Relaxed surfaces of CdSn3P8 (R-3)

Miller indices refer to the conventional cell with roughly a = 8.9 Å, c = 10.9 Å. A slab's termination, or an adsorbate's site, needn't be the most stable one. Unless it was free, the lattice is the bulk crystal's, which may come from another functional.

A (0001) slab (6 Cd, 48 P and 18 Sn atoms), relaxed in PBEsol with the first 24 atoms held:
72
Lattice="8.9207 0 0 0 15.451 0 0 0 24.4462" pbc="T T F"
Sn 0 2.575 10.791
Cd 4.46 2.575 10.791
Sn 2.23 6.438 10.791
Sn 6.69 6.438 10.791
Cd 0 10.301 10.791
Sn 4.46 10.301 10.791
Sn 2.23 14.163 10.791
Sn 6.69 14.163 10.791
P 0 0 11.528
P 4.46 7.726 11.528
P 3.615 0.521 12.22
P 6.662 2.87 12.22
P 3.104 4.334 12.22
P 8.075 8.247 12.22
P 2.201 10.596 12.22
P 7.565 12.06 12.22
P 1.356 3.391 12.963
P 6.719 4.855 12.963
P 0.845 7.204 12.963
P 5.816 11.117 12.963
P 2.259 12.581 12.963
P 5.306 14.93 12.963
P 0 0 13.655
P 4.46 7.726 13.655
Sn 2.162 3.778 7.237
Sn 6.652 3.951 7.221
Sn 0.09 7.726 7.227
Sn 6.623 11.509 7.213
Sn 2.165 11.666 7.228
Sn 4.549 15.443 7.235
Cd 8.915 0.005 7.841
Cd 4.453 7.721 7.869
P 8.919 5.153 7.996
P 4.443 12.868 7.971
P 2.337 0.284 8.613
P 7.499 1.894 8.606
P 3.531 5.541 8.612
P 6.805 8.016 8.613
P 3.03 9.619 8.61
P 7.971 13.284 8.594
P 5.792 0.803 9.375
P 2.263 2.307 9.39
P 5.341 4.619 9.374
P 1.324 8.534 9.38
P 6.716 10.043 9.368
P 0.838 12.348 9.369
P 0.001 5.146 10.148
P 4.453 12.878 10.122
Sn 2.206 1.17 14.152
Sn 4.486 5.211 14.215
Cd 4.497 12.954 14.24
Sn 6.707 1.217 14.312
Sn 2.24 9.074 14.329
Sn 6.676 9.081 14.381
Sn 0.028 12.802 14.469
Cd 8.553 5.852 14.819
P 0.506 3.487 15.033
P 6.521 13.553 15.728
P 3.841 2.289 15.827
P 8.283 10.61 15.844
P 3.232 11.351 15.781
P 2.92 14.534 15.755
P 2.753 5.537 16.138
P 5.777 6.065 16.381
P 7.377 7.423 16.429
P 2.081 3.5 16.615
P 4.947 10.3 16.614
P 6.294 0.033 16.708
P 1.833 12.93 16.704
P 6.663 11.644 16.936
P 4.085 0.441 17.079
P 4.109 6.279 17.643

A (02-21) slab (3 Cd, 24 P and 9 Sn atoms), relaxed in PBEsol with the first 12 atoms held:
36
Lattice="8.8542 0 0 -4.3603 7.7061 0 0 0 24.5331" pbc="T T F"
Cd 0 0 10.827
Sn 4.427 0 10.827
Sn -2.18 3.853 10.827
Sn 2.247 3.853 10.827
P 2.308 6.432 11.586
P 5.326 2.058 12.288
P 0.034 3.574 12.327
P -3.027 5.95 12.28
P 0.033 1.551 12.965
P 3.595 3.067 13.004
P -1.267 6.881 13.012
P 2.252 6.398 13.706
Sn -0.129 2.64 7.233
Sn -2.224 6.332 7.205
Sn 2.285 6.349 7.18
Cd 4.187 2.312 7.838
P 1.986 1.182 7.908
P 5.869 0.663 8.643
P 0.903 4.619 8.635
P 4.452 6.225 8.665
P -0.859 5.674 9.343
P 7.548 1.778 9.408
P 4.47 4.224 9.401
P 2.173 1.267 10.075
Sn 2.278 1.284 14.224
Sn 6.743 1.265 14.524
Sn 4.478 5.123 14.491
Cd 0.019 5.2 14.676
P 1.101 2.972 15.822
P 6.14 3.547 15.841
P 4.305 0.698 15.875
P -3.184 7.278 15.893
P 2.811 4.013 16.67
P -1.154 6.74 16.741
P -0.007 1.21 16.751
P 4.481 2.62 16.94

A (10-11) slab (2 Cd, 16 P and 6 Sn atoms), relaxed in PBEsol with the first 12 atoms held:
24
Lattice="6.2844 0 0 0.047 6.2842 0 0 0 25.0461" pbc="T T F"
P 3.735 0.643 10.372
P 5.661 3.834 10.381
Cd 6.237 0.047 10.972
Sn 3.119 3.189 10.972
P 0.576 2.545 11.564
P 2.502 5.736 11.572
P 3.752 2.552 13.496
P 5.707 5.713 13.474
Sn 3.119 0.024 14.114
Sn 6.284 3.166 14.114
P 2.533 3.78 14.733
P 0.577 0.619 14.755
P 3.67 2.505 6.951
P 5.691 5.628 6.994
Sn 3.213 0.037 7.95
Sn 6.085 3.14 7.965
P 0.526 0.523 8.33
P 2.508 3.69 8.288
P 3.731 0.462 16.815
P 5.729 3.657 16.811
Sn 3.035 3.109 17.15
Cd 0.099 6.21 17.185
P 0.597 2.393 18.021
P 2.53 5.587 18.051

A (11-20) slab (3 Cd, 24 P and 9 Sn atoms), relaxed in PBEsol with the first 12 atoms held:
36
Lattice="6.2844 0 0 -0.0941 8.8537 0 0 0 27.2503" pbc="T T F"
P 5.661 2.179 11.65
Sn 3.119 2.213 12.524
Sn 3.072 6.64 12.524
P 5.613 7.514 12.496
P 0.53 5.767 12.553
P 0.576 2.248 13.399
P 3.735 4.433 13.909
Sn 0 0 14.755
P 3.752 0.872 14.755
Cd -0.047 4.427 14.755
P 2.439 7.982 14.755
P 2.455 4.421 15.6
P 5.624 5.384 7.079
P 0.523 1.73 7.468
P 5.533 3.359 8.101
Sn 3.144 6.475 8.127
Sn 3.003 2.203 8.29
P 0.437 6.364 8.65
P 3.748 8.806 9.357
Cd 0.146 0.293 9.806
P 2.449 3.572 10.386
Sn 6.196 4.425 10.429
P 3.691 5.318 10.363
P 2.373 8.817 11.036
P 5.593 6.618 16.211
P 5.605 3.021 16.768
P 0.569 1.309 16.881
Sn 3.077 2.162 16.878
Sn 3.048 6.594 17.172
P 0.484 6.682 18.012
P 3.687 0.238 18.693
Sn 6.059 4.343 18.899
Cd 0.031 0.199 19.131
P 2.278 3.182 19.188
P 3.565 4.871 19.658
P 2.33 1.124 20.177
